Relaxed structures from a DFT study of these cases:
- (diisopropylamino)silane adsorbed on a full inhibitor layer of aniline (bound by aniline → C6H6N* + ½ H2; 1.9 per nm²) on bare Ru(0001)
- the reaction SiH3(NiPr2) → SiH2(NiPr2)* + H* (SiH3(NiPr2) = (diisopropylamino)silane) at a full inhibitor layer of aniline (bound by aniline → C6H6N* + ½ H2; 1.9 per nm²) on bare Ru(0001)
- (diisopropylamino)silane adsorbed on a full inhibitor layer of aniline (bound by aniline → C6H6N* + ½ H2; 1.9 per nm²), less one molecule per cell, on bare Ru(0001)
- the reaction SiH3(NiPr2) → SiH2(NiPr2)* + H* (SiH3(NiPr2) = (diisopropylamino)silane) at a full inhibitor layer of aniline (bound by aniline → C6H6N* + ½ H2; 1.9 per nm²), less one molecule per cell, on bare Ru(0001)

They can include metastable forms and reference structures, such as a clean host or a free molecule. Learned potentials proposed many of the starting structures, and made any amorphous part.

A slab (C24H35N4Ru100Si), relaxed in r2SCAN+rVV10 with the first 50 atoms held:
164
Lattice="13.485 0 0 -6.7425 11.6784 0 0 0 27.5" pbc="T T F"
Ru 0 1.557 6
Ru 2.697 1.557 6
Ru 5.394 1.557 6
Ru 8.091 1.557 6
Ru 10.788 1.557 6
Ru -1.349 3.893 6
Ru 1.348 3.893 6
Ru 4.045 3.893 6
Ru 6.742 3.893 6
Ru 9.439 3.893 6
Ru -2.697 6.229 6
Ru 0 6.229 6
Ru 2.697 6.229 6
Ru 5.394 6.229 6
Ru 8.091 6.229 6
Ru -4.046 8.564 6
Ru -1.349 8.564 6
Ru 1.348 8.564 6
Ru 4.045 8.564 6
Ru 6.742 8.564 6
Ru -5.394 10.9 6
Ru -2.697 10.9 6
Ru 0 10.9 6
Ru 2.697 10.9 6
Ru 5.394 10.9 6
Ru 1.348 0.779 8.126
Ru 4.045 0.779 8.126
Ru 6.742 0.779 8.126
Ru 9.439 0.779 8.126
Ru 12.136 0.779 8.126
Ru 0 3.114 8.126
Ru 2.697 3.114 8.126
Ru 5.394 3.114 8.126
Ru 8.091 3.114 8.126
Ru 10.788 3.114 8.126
Ru -1.349 5.45 8.126
Ru 1.348 5.45 8.126
Ru 4.045 5.45 8.126
Ru 6.742 5.45 8.126
Ru 9.439 5.45 8.126
Ru -2.697 7.786 8.126
Ru 0 7.786 8.126
Ru 2.697 7.786 8.126
Ru 5.394 7.786 8.126
Ru 8.091 7.786 8.126
Ru -4.046 10.121 8.126
Ru -1.349 10.121 8.126
Ru 1.348 10.121 8.126
Ru 4.045 10.121 8.126
Ru 6.742 10.121 8.126
Ru 10.8 1.543 10.244
Ru 2.683 1.563 10.238
Ru 8.085 1.554 10.243
Ru -1.345 3.903 10.227
Ru 1.344 3.905 10.248
Ru 4.051 3.893 10.239
Ru 6.738 3.888 10.235
Ru 9.44 3.9 10.237
Ru 5.402 6.228 10.224
Ru -1.343 8.562 10.239
Ru 4.04 8.562 10.239
Ru 6.75 8.564 10.242
Ru -2.696 10.897 10.226
Ru 2.703 10.911 10.231
Ru -0.006 1.554 10.259
Ru 5.393 1.551 10.254
Ru -2.699 6.24 10.261
Ru 0.001 6.221 10.271
Ru 2.695 6.235 10.266
Ru 8.089 6.233 10.268
Ru -4.044 8.561 10.265
Ru 1.353 8.571 10.264
Ru -5.385 10.904 10.261
Ru 0.012 10.908 10.281
Ru 5.403 10.908 10.266
Ru 12.179 0.743 12.31
Ru 1.333 0.769 12.31
Ru 4.015 0.835 12.295
Ru 6.713 0.81 12.347
Ru 0.037 3.092 12.32
Ru 2.705 3.128 12.259
Ru 5.405 3.126 12.285
Ru 8.12 3.108 12.272
Ru 10.809 3.127 12.306
Ru 4.056 5.446 12.325
Ru 6.793 5.376 12.336
Ru 9.464 5.465 12.286
Ru -2.682 7.795 12.291
Ru 0.02 7.808 12.283
Ru 2.673 7.785 12.285
Ru 5.412 7.777 12.293
Ru -4.06 10.116 12.332
Ru -1.337 10.105 12.33
Ru 6.742 10.148 12.284
Ru 9.439 0.849 12.384
Ru -1.364 5.511 12.359
Ru 1.375 5.469 12.351
Ru 8.097 7.777 12.356
Ru 1.36 10.089 12.4
Ru 4.118 10.091 12.374
H 8.792 1.918 13.544
H 4.149 9.874 14.049
H 1.443 9.919 14.088
Si 2.875 11.047 14.131
C 2.74 0.072 14.374
C 5.232 0.089 14.428
C 3.978 0.807 14.429
C -1.164 2.641 14.427
C 5.746 4.545 14.404
C -2.388 4.78 14.442
C 4.323 6.552 14.415
C 6.808 6.808 14.434
C 5.49 7.414 14.409
N 6.384 0.821 14.469
C 0.089 3.335 14.458
C 11.073 3.344 14.453
C 0.098 4.788 14.456
C 4.433 5.136 14.467
N 1.296 5.426 14.503
C 6.921 5.368 14.484
C -1.16 5.507 14.508
N 7.898 7.631 14.488
C -2.787 9.622 14.462
C -4.028 10.322 14.49
C -1.522 10.312 14.471
H 1.82 0.606 14.639
H 12.31 1.586 14.705
H 5.862 3.49 14.671
H 10.182 5.3 14.725
H 1.146 6.408 14.743
H 3.377 6.976 14.731
H 7.144 0.208 14.755
H 3.986 1.812 14.839
H 3.592 4.564 14.841
H 7.846 4.931 14.849
H 8.714 7.089 14.775
H -2.794 8.571 14.754
H -4.917 9.809 14.84
H 10.205 2.845 14.858
H 0.965 2.853 14.882
H -1.146 6.52 14.901
H 5.421 8.375 14.902
H -0.66 9.818 14.907
H 5.556 10.329 15.562
H 8.597 1.351 15.685
H 3.261 8.633 15.651
N 3.008 11.318 15.833
C 9.012 0.735 16.49
C 5.247 10.536 16.589
C 3.205 8.996 16.675
H 10.796 1.957 16.769
C 3.731 10.424 16.761
H 0.452 11.24 16.771
H 5.573 11.551 16.827
H 2.157 8.961 16.98
C 7.849 0.222 17.342
C 9.923 1.632 17.332
H 3.781 8.316 17.307
H 5.769 9.842 17.251
H 7.249 1.058 17.707
H 9.371 2.518 17.653
H 3.505 10.779 17.769
H 10.269 1.122 18.235
H 1.471 11.347 18.211

A slab (C24H35N4Ru100Si), relaxed in r2SCAN+rVV10 with the first 50 atoms held:
164
Lattice="13.485 0 0 -6.7425 11.6784 0 0 0 27.5" pbc="T T F"
Ru 0 1.557 6
Ru 2.697 1.557 6
Ru 5.394 1.557 6
Ru 8.091 1.557 6
Ru 10.788 1.557 6
Ru -1.349 3.893 6
Ru 1.348 3.893 6
Ru 4.045 3.893 6
Ru 6.742 3.893 6
Ru 9.439 3.893 6
Ru -2.697 6.229 6
Ru 0 6.229 6
Ru 2.697 6.229 6
Ru 5.394 6.229 6
Ru 8.091 6.229 6
Ru -4.046 8.564 6
Ru -1.349 8.564 6
Ru 1.348 8.564 6
Ru 4.045 8.564 6
Ru 6.742 8.564 6
Ru -5.394 10.9 6
Ru -2.697 10.9 6
Ru 0 10.9 6
Ru 2.697 10.9 6
Ru 5.394 10.9 6
Ru 1.348 0.779 8.126
Ru 4.045 0.779 8.126
Ru 6.742 0.779 8.126
Ru 9.439 0.779 8.126
Ru 12.136 0.779 8.126
Ru 0 3.114 8.126
Ru 2.697 3.114 8.126
Ru 5.394 3.114 8.126
Ru 8.091 3.114 8.126
Ru 10.788 3.114 8.126
Ru -1.349 5.45 8.126
Ru 1.348 5.45 8.126
Ru 4.045 5.45 8.126
Ru 6.742 5.45 8.126
Ru 9.439 5.45 8.126
Ru -2.697 7.786 8.126
Ru 0 7.786 8.126
Ru 2.697 7.786 8.126
Ru 5.394 7.786 8.126
Ru 8.091 7.786 8.126
Ru -4.046 10.121 8.126
Ru -1.349 10.121 8.126
Ru 1.348 10.121 8.126
Ru 4.045 10.121 8.126
Ru 6.742 10.121 8.126
Ru 2.685 1.564 10.242
Ru 10.791 1.55 10.248
Ru -1.35 3.896 10.226
Ru 4.054 3.898 10.241
Ru 6.74 3.88 10.238
Ru 9.444 3.901 10.244
Ru 5.391 6.228 10.24
Ru -1.349 8.561 10.242
Ru 1.337 8.563 10.237
Ru 4.05 8.563 10.245
Ru 6.743 8.559 10.244
Ru -5.383 10.904 10.249
Ru -2.7 10.901 10.224
Ru -0.016 10.918 10.249
Ru 2.708 10.914 10.23
Ru 5.414 10.904 10.23
Ru 8.094 1.542 10.251
Ru -0.006 1.558 10.253
Ru 5.396 1.554 10.263
Ru 1.34 3.905 10.251
Ru -2.707 6.228 10.263
Ru 0.003 6.222 10.271
Ru 2.7 6.225 10.271
Ru 8.087 6.23 10.266
Ru -4.05 8.56 10.259
Ru 1.352 0.776 12.296
Ru 4.019 0.835 12.309
Ru 9.431 0.793 12.295
Ru 12.153 0.752 12.312
Ru 0.032 3.08 12.308
Ru 2.707 3.133 12.261
Ru 5.404 3.139 12.287
Ru 8.124 3.068 12.256
Ru 10.779 3.097 12.334
Ru 6.804 5.367 12.35
Ru 9.459 5.456 12.289
Ru -2.687 7.787 12.285
Ru -0.027 7.801 12.276
Ru 2.637 7.799 12.336
Ru 5.409 7.765 12.315
Ru -4.065 10.112 12.325
Ru -1.353 10.109 12.315
Ru 1.317 10.145 12.323
Ru 6.741 10.137 12.292
Ru 6.748 0.809 12.375
Ru 1.371 5.441 12.356
Ru 4.061 5.446 12.38
Ru -1.36 5.492 12.353
Ru 8.083 7.779 12.35
Ru 4.064 10.143 12.363
H 5.356 10.841 13.403
H 2.287 7.867 14.014
H 1.121 10.028 13.989
Si 2.771 9.501 14.136
C 5.292 0.049 14.443
C 2.793 0.129 14.379
C 4.06 0.812 14.441
C -1.244 2.567 14.434
C 0.026 3.24 14.446
C 5.959 4.404 14.406
C 0.066 4.689 14.447
C 6.844 6.755 14.44
C 5.486 7.265 14.434
C -2.828 9.633 14.444
N 6.466 0.746 14.514
C 11.006 3.289 14.49
C -2.424 4.725 14.455
C 4.608 4.907 14.509
N 1.283 5.297 14.497
C 7.058 5.327 14.486
C -1.179 5.43 14.503
C 4.399 6.3 14.524
N 7.885 7.645 14.477
C -1.533 10.273 14.458
C -4.04 10.377 14.48
H 1.899 0.699 14.649
H 12.227 1.517 14.721
H 6.159 3.364 14.679
H -2.869 8.582 14.734
H 7.224 0.118 14.777
H 8.023 4.962 14.828
H 10.167 5.271 14.752
H 1.162 6.273 14.765
H 8.732 7.154 14.766
H -4.947 9.903 14.837
H 4.107 1.814 14.856
H 0.89 2.741 14.873
H 10.132 2.808 14.913
H 3.82 4.263 14.885
H -1.148 6.44 14.903
H 3.456 6.642 14.916
H 5.351 8.219 14.932
H -0.71 9.726 14.9
H 10.211 0.453 15.155
H 5.462 10.403 15.525
H 1.23 8.225 15.882
N 2.811 9.555 15.857
C 9.984 0.299 16.217
H 8.922 0.506 16.368
C 5.097 10.3 16.55
C 1.803 8.8 16.624
C 3.594 10.548 16.624
H 0.374 10.447 16.69
H 10.562 1.024 16.797
H 5.343 9.297 16.903
H 3.115 7.122 17.048
H 5.629 11.024 17.172
C 0.806 9.7 17.357
C 2.451 7.803 17.582
H 3.301 10.42 17.669
H -0.009 9.098 17.766
H 1.688 7.213 18.095
H 1.275 10.223 18.193
H 3.037 8.323 18.344

A slab (C24H35N4Ru100Si), relaxed in r2SCAN+rVV10 with the first 50 atoms held:
164
Lattice="13.485 0 0 -6.7425 11.6784 0 0 0 27.5" pbc="T T F"
Ru 0 1.557 6
Ru 2.697 1.557 6
Ru 5.394 1.557 6
Ru 8.091 1.557 6
Ru 10.788 1.557 6
Ru -1.349 3.893 6
Ru 1.348 3.893 6
Ru 4.045 3.893 6
Ru 6.742 3.893 6
Ru 9.439 3.893 6
Ru -2.697 6.229 6
Ru 0 6.229 6
Ru 2.697 6.229 6
Ru 5.394 6.229 6
Ru 8.091 6.229 6
Ru -4.046 8.564 6
Ru -1.349 8.564 6
Ru 1.348 8.564 6
Ru 4.045 8.564 6
Ru 6.742 8.564 6
Ru -5.394 10.9 6
Ru -2.697 10.9 6
Ru 0 10.9 6
Ru 2.697 10.9 6
Ru 5.394 10.9 6
Ru 1.348 0.779 8.126
Ru 4.045 0.779 8.126
Ru 6.742 0.779 8.126
Ru 9.439 0.779 8.126
Ru 12.136 0.779 8.126
Ru 0 3.114 8.126
Ru 2.697 3.114 8.126
Ru 5.394 3.114 8.126
Ru 8.091 3.114 8.126
Ru 10.788 3.114 8.126
Ru -1.349 5.45 8.126
Ru 1.348 5.45 8.126
Ru 4.045 5.45 8.126
Ru 6.742 5.45 8.126
Ru 9.439 5.45 8.126
Ru -2.697 7.786 8.126
Ru 0 7.786 8.126
Ru 2.697 7.786 8.126
Ru 5.394 7.786 8.126
Ru 8.091 7.786 8.126
Ru -4.046 10.121 8.126
Ru -1.349 10.121 8.126
Ru 1.348 10.121 8.126
Ru 4.045 10.121 8.126
Ru 6.742 10.121 8.126
Ru 0.001 1.55 10.249
Ru 2.695 1.564 10.237
Ru 5.392 1.553 10.245
Ru 8.101 1.567 10.247
Ru 10.789 1.558 10.24
Ru -1.346 3.889 10.222
Ru 9.437 3.895 10.239
Ru -2.697 6.23 10.243
Ru 5.399 6.221 10.245
Ru -1.35 8.551 10.238
Ru 1.35 8.56 10.246
Ru 4.034 8.567 10.228
Ru 6.759 8.565 10.224
Ru -2.698 10.896 10.222
Ru -0.003 10.885 10.24
Ru 5.403 10.9 10.246
Ru 1.349 3.892 10.254
Ru 4.044 3.906 10.258
Ru 6.756 3.896 10.274
Ru 0.006 6.216 10.257
Ru 2.699 6.23 10.251
Ru 8.089 6.224 10.274
Ru -4.038 8.561 10.262
Ru -5.388 10.903 10.26
Ru 2.697 10.913 10.252
Ru 6.759 0.741 12.283
Ru 12.164 0.731 12.29
Ru 1.35 0.774 12.296
Ru 4.02 0.797 12.296
Ru 9.459 0.768 12.321
Ru 0.038 3.069 12.324
Ru 2.704 3.122 12.279
Ru 10.794 3.088 12.312
Ru 1.375 5.449 12.338
Ru -1.353 5.48 12.332
Ru 9.464 5.462 12.298
Ru -2.687 7.767 12.29
Ru 0.039 7.801 12.268
Ru 2.687 7.799 12.296
Ru 5.395 7.884 12.305
Ru -4.067 10.113 12.34
Ru -1.317 10.072 12.32
Ru 1.38 10.086 12.302
Ru 4.024 10.171 12.295
Ru 6.73 10.159 12.278
Ru 5.371 3.1 12.357
Ru 4.064 5.467 12.382
Ru 6.707 5.474 12.362
Ru 8.136 7.76 12.356
Ru 8.091 3.058 12.452
H 8.167 4.607 13.326
H 2.639 10.937 13.433
H 5.208 2.998 14.065
Si 6.769 2.465 14.338
C 3.996 0.627 14.426
C -1.123 2.538 14.425
C 11.102 3.22 14.442
C -2.378 4.655 14.402
C 0.096 4.699 14.442
C 3.885 6.793 14.442
C 6.742 7.18 14.442
C 4.435 8.119 14.386
C 5.845 8.306 14.388
C -2.681 9.444 14.415
C -3.964 11.533 14.404
C -1.489 11.608 14.397
N 6.454 0.645 14.451
C 0.116 3.251 14.464
C -1.167 5.402 14.475
N 1.272 5.371 14.487
C 4.747 5.663 14.504
C 6.201 5.836 14.483
N 8.067 7.481 14.501
C -3.943 10.114 14.499
C -1.437 10.171 14.464
H 1.856 0.368 14.684
H 12.368 1.481 14.695
H 10.193 5.176 14.67
H 1.06 6.35 14.692
H 8.591 6.628 14.692
H -2.668 8.388 14.694
H 3.8 8.957 14.659
H 6.258 9.279 14.655
H 7.226 0.076 14.788
H 2.887 6.665 14.826
H 3.958 1.615 14.861
H 10.243 2.714 14.855
H 1.01 2.784 14.864
H -1.173 6.405 14.894
H -4.793 9.548 14.857
H -0.553 9.701 14.886
H 4.343 4.786 14.991
H 6.774 5.112 15.053
H 8.996 1.437 15.633
H 8.933 4.29 15.691
N 6.718 2.947 16.025
H 4.652 3.068 16.012
C 8.699 1.568 16.68
C 8.748 4.119 16.749
C 5.442 2.98 16.766
H 5.227 0.816 16.931
C 7.906 2.859 16.893
H 8.095 0.702 16.963
H 8.204 4.983 17.135
H 5.498 5.128 17.103
H 9.61 1.561 17.283
H 9.709 4.044 17.265
C 5.171 1.701 17.564
C 5.324 4.21 17.667
H 7.545 2.823 17.924
H 4.174 1.738 18.01
H 4.324 4.259 18.102
H 5.888 1.584 18.38
H 6.038 4.172 18.493

A slab (C24H35N4Ru100Si), relaxed in r2SCAN+rVV10 with the first 50 atoms held:
164
Lattice="13.485 0 0 -6.7425 11.6784 0 0 0 27.5" pbc="T T F"
Ru 0 1.557 6
Ru 2.697 1.557 6
Ru 5.394 1.557 6
Ru 8.091 1.557 6
Ru 10.788 1.557 6
Ru -1.349 3.893 6
Ru 1.348 3.893 6
Ru 4.045 3.893 6
Ru 6.742 3.893 6
Ru 9.439 3.893 6
Ru -2.697 6.229 6
Ru 0 6.229 6
Ru 2.697 6.229 6
Ru 5.394 6.229 6
Ru 8.091 6.229 6
Ru -4.046 8.564 6
Ru -1.349 8.564 6
Ru 1.348 8.564 6
Ru 4.045 8.564 6
Ru 6.742 8.564 6
Ru -5.394 10.9 6
Ru -2.697 10.9 6
Ru 0 10.9 6
Ru 2.697 10.9 6
Ru 5.394 10.9 6
Ru 1.348 0.779 8.126
Ru 4.045 0.779 8.126
Ru 6.742 0.779 8.126
Ru 9.439 0.779 8.126
Ru 12.136 0.779 8.126
Ru 0 3.114 8.126
Ru 2.697 3.114 8.126
Ru 5.394 3.114 8.126
Ru 8.091 3.114 8.126
Ru 10.788 3.114 8.126
Ru -1.349 5.45 8.126
Ru 1.348 5.45 8.126
Ru 4.045 5.45 8.126
Ru 6.742 5.45 8.126
Ru 9.439 5.45 8.126
Ru -2.697 7.786 8.126
Ru 0 7.786 8.126
Ru 2.697 7.786 8.126
Ru 5.394 7.786 8.126
Ru 8.091 7.786 8.126
Ru -4.046 10.121 8.126
Ru -1.349 10.121 8.126
Ru 1.348 10.121 8.126
Ru 4.045 10.121 8.126
Ru 6.742 10.121 8.126
Ru 2.688 1.562 10.239
Ru 8.098 1.551 10.247
Ru -1.35 3.894 10.225
Ru 1.345 3.903 10.25
Ru 4.054 3.894 10.249
Ru 6.746 3.882 10.245
Ru 5.398 6.229 10.224
Ru -1.343 8.558 10.242
Ru 4.042 8.565 10.245
Ru -2.691 10.898 10.225
Ru 5.4 1.547 10.255
Ru -0.006 1.552 10.252
Ru 10.799 1.553 10.257
Ru 9.441 3.9 10.251
Ru -2.704 6.232 10.261
Ru 0.004 6.219 10.268
Ru 2.698 6.232 10.262
Ru 8.084 6.234 10.274
Ru -4.045 8.565 10.262
Ru 1.349 8.565 10.261
Ru 6.746 8.567 10.261
Ru -5.391 10.903 10.258
Ru -0.002 10.906 10.264
Ru 2.701 10.905 10.258
Ru 5.396 10.899 10.263
Ru 12.137 0.735 12.308
Ru 1.348 0.788 12.291
Ru 4.029 0.83 12.307
Ru 9.449 0.751 12.291
Ru 0.033 3.085 12.317
Ru 2.702 3.121 12.265
Ru 5.409 3.113 12.289
Ru 8.119 3.086 12.269
Ru 10.774 3.101 12.337
Ru 4.052 5.44 12.319
Ru 6.783 5.388 12.342
Ru -1.361 5.495 12.342
Ru 9.451 5.458 12.294
Ru -2.675 7.791 12.288
Ru 0.039 7.805 12.284
Ru 2.662 7.836 12.304
Ru 5.393 7.815 12.314
Ru -4.044 10.131 12.311
Ru 1.397 10.103 12.294
Ru 4.032 10.151 12.297
Ru 6.719 10.161 12.315
Ru 6.773 0.807 12.354
Ru 1.367 5.462 12.361
Ru 8.113 7.785 12.355
Ru -1.311 10.084 12.362
C 2.93 0.015 14.372
C 5.423 0.117 14.44
C 4.139 0.791 14.433
C -1.24 2.551 14.417
C -2.474 4.679 14.447
C 0.019 4.706 14.448
C 5.607 4.727 14.416
C 4.324 6.824 14.413
C 6.821 6.903 14.439
C 5.543 7.592 14.431
N 6.548 0.888 14.48
C 10.992 3.245 14.483
C 0.014 3.254 14.45
C -1.244 5.416 14.493
N 1.218 5.351 14.5
C 4.335 5.396 14.466
C 6.84 5.456 14.492
N 7.957 7.657 14.487
C -2.518 9.608 14.458
C -3.797 10.262 14.457
C -1.289 10.343 14.506
H 2 0.524 14.632
H 12.242 1.499 14.711
H 5.646 3.666 14.681
H 10.099 5.201 14.735
H 3.405 7.334 14.702
H 6.595 10.584 14.715
H 7.343 0.339 14.796
H 3.458 4.885 14.847
H 1.068 6.328 14.759
H 8.744 7.069 14.761
H -2.497 8.558 14.752
H -4.654 9.711 14.83
H 4.109 1.791 14.853
H 10.129 2.741 14.903
H 0.885 2.771 14.883
H 7.723 4.963 14.886
H -1.24 6.422 14.902
H 5.537 8.576 14.879
H -0.4 9.874 14.915
H 9.665 0.472 15.25
H 4.207 10.102 15.175
H 1.911 10.716 15.447
C 2.677 11.33 15.931
C 3.897 10.452 16.173
Si 6.623 10.783 16.212
H 0.792 0.233 16.536
H 2.711 8.677 16.563
N 5.035 11.207 16.715
H 7.198 9.548 16.819
H 9.001 0.06 16.854
C 3.532 9.233 17.022
H 11.06 2.126 17.138
H 4.384 8.559 17.132
H -0.719 1.951 17.552
C 11.75 1.716 17.877
C 11.562 0.208 18.01
H 3.206 9.537 18.02
H 10.521 0.024 18.291
H 11.576 2.216 18.832
H 6.753 11.503 18.933
C 5.693 11.314 19.126
H 5.551 10.237 19.222
H 12.193 0.104 20.082

A slab (C24H35N4Ru100Si), relaxed in r2SCAN+rVV10 with the first 50 atoms held:
164
Lattice="13.485 0 0 -6.7425 11.6784 0 0 0 27.5" pbc="T T F"
Ru 0 1.557 6
Ru 2.697 1.557 6
Ru 5.394 1.557 6
Ru 8.091 1.557 6
Ru 10.788 1.557 6
Ru -1.349 3.893 6
Ru 1.348 3.893 6
Ru 4.045 3.893 6
Ru 6.742 3.893 6
Ru 9.439 3.893 6
Ru -2.697 6.229 6
Ru 0 6.229 6
Ru 2.697 6.229 6
Ru 5.394 6.229 6
Ru 8.091 6.229 6
Ru -4.046 8.564 6
Ru -1.349 8.564 6
Ru 1.348 8.564 6
Ru 4.045 8.564 6
Ru 6.742 8.564 6
Ru -5.394 10.9 6
Ru -2.697 10.9 6
Ru 0 10.9 6
Ru 2.697 10.9 6
Ru 5.394 10.9 6
Ru 1.348 0.779 8.126
Ru 4.045 0.779 8.126
Ru 6.742 0.779 8.126
Ru 9.439 0.779 8.126
Ru 12.136 0.779 8.126
Ru 0 3.114 8.126
Ru 2.697 3.114 8.126
Ru 5.394 3.114 8.126
Ru 8.091 3.114 8.126
Ru 10.788 3.114 8.126
Ru -1.349 5.45 8.126
Ru 1.348 5.45 8.126
Ru 4.045 5.45 8.126
Ru 6.742 5.45 8.126
Ru 9.439 5.45 8.126
Ru -2.697 7.786 8.126
Ru 0 7.786 8.126
Ru 2.697 7.786 8.126
Ru 5.394 7.786 8.126
Ru 8.091 7.786 8.126
Ru -4.046 10.121 8.126
Ru -1.349 10.121 8.126
Ru 1.348 10.121 8.126
Ru 4.045 10.121 8.126
Ru 6.742 10.121 8.126
Ru 10.801 1.546 10.249
Ru 2.684 1.563 10.236
Ru -1.349 3.901 10.229
Ru 1.344 3.905 10.248
Ru 4.054 3.895 10.248
Ru 6.745 3.885 10.247
Ru 9.442 3.896 10.241
Ru 5.401 6.227 10.223
Ru -1.344 8.56 10.234
Ru 4.035 8.569 10.247
Ru 6.749 8.563 10.245
Ru -2.698 10.898 10.224
Ru 2.706 10.903 10.22
Ru 5.396 1.549 10.257
Ru 8.089 1.545 10.26
Ru -0.009 1.552 10.259
Ru -2.702 6.236 10.26
Ru -0.001 6.217 10.272
Ru 2.698 6.234 10.267
Ru 8.087 6.231 10.268
Ru -4.045 8.561 10.26
Ru 1.355 8.559 10.25
Ru -5.388 10.903 10.259
Ru 0.005 10.912 10.272
Ru 5.393 10.902 10.268
Ru 12.186 0.745 12.304
Ru 1.338 0.771 12.308
Ru 4.011 0.84 12.297
Ru 0.034 3.094 12.316
Ru 2.7 3.129 12.261
Ru 5.414 3.119 12.29
Ru 8.114 3.108 12.265
Ru 10.799 3.124 12.316
Ru 4.059 5.441 12.316
Ru 6.788 5.386 12.338
Ru 9.458 5.453 12.285
Ru -2.681 7.8 12.284
Ru 0.018 7.8 12.277
Ru 2.675 7.789 12.289
Ru 5.413 7.787 12.295
Ru -4.062 10.117 12.328
Ru -1.351 10.108 12.321
Ru 6.737 10.149 12.284
Ru 6.719 0.816 12.36
Ru 9.44 0.85 12.379
Ru -1.367 5.509 12.357
Ru 1.375 5.472 12.355
Ru 8.113 7.777 12.351
Ru 1.322 10.068 12.372
Ru 4.109 10.102 12.416
H 9.428 1.122 13.999
H 1.201 9.782 13.983
H 4.2 10.061 14.103
Si 2.662 10.957 14.108
C 2.727 0.131 14.363
C 5.22 0.117 14.421
C 3.975 0.849 14.427
C -1.185 2.646 14.418
C 5.656 4.673 14.414
C -2.403 4.787 14.44
C 4.381 6.772 14.427
C 6.874 6.844 14.437
C 5.601 7.535 14.412
N 6.387 0.831 14.474
C 0.07 3.336 14.451
C 11.052 3.35 14.461
C 0.082 4.789 14.454
C 4.387 5.348 14.475
N 1.283 5.423 14.506
C 6.89 5.401 14.491
C -1.173 5.51 14.506
N 8.003 7.609 14.488
C -2.832 9.665 14.468
C -1.558 10.339 14.461
C -4.061 10.38 14.484
H 1.816 0.678 14.629
H 12.295 1.589 14.687
H 5.694 3.61 14.674
H 10.17 5.308 14.732
H 8.796 7.022 14.745
H 3.466 7.281 14.722
H 7.125 0.219 14.816
H 3.993 1.857 14.831
H 3.506 4.838 14.846
H 1.138 6.401 14.756
H 5.62 8.538 14.816
H -2.853 8.617 14.768
H -4.957 9.881 14.835
H 0.943 2.852 14.879
H 10.19 2.863 14.897
H 7.779 4.901 14.864
H -1.156 6.524 14.895
H -0.706 9.836 14.901
H 1.81 8.41 15.513
H 8.822 1.468 15.677
N 2.428 11.112 15.829
H 4.299 8.933 16.073
C 9.019 0.755 16.483
C 1.614 8.84 16.499
H 0.574 9.171 16.518
H 11.155 1.159 16.562
C 2.562 9.998 16.795
C 3.994 9.496 16.95
H 6.915 0.417 16.964
H 4.697 10.319 17.084
C 10.284 1.197 17.217
H 1.74 8.049 17.242
C 7.811 0.833 17.423
H 10.173 2.221 17.582
H 7.61 1.881 17.653
H 4.071 8.827 17.811
H 2.259 10.407 17.76
H 10.477 0.558 18.082
H 7.991 0.326 18.373
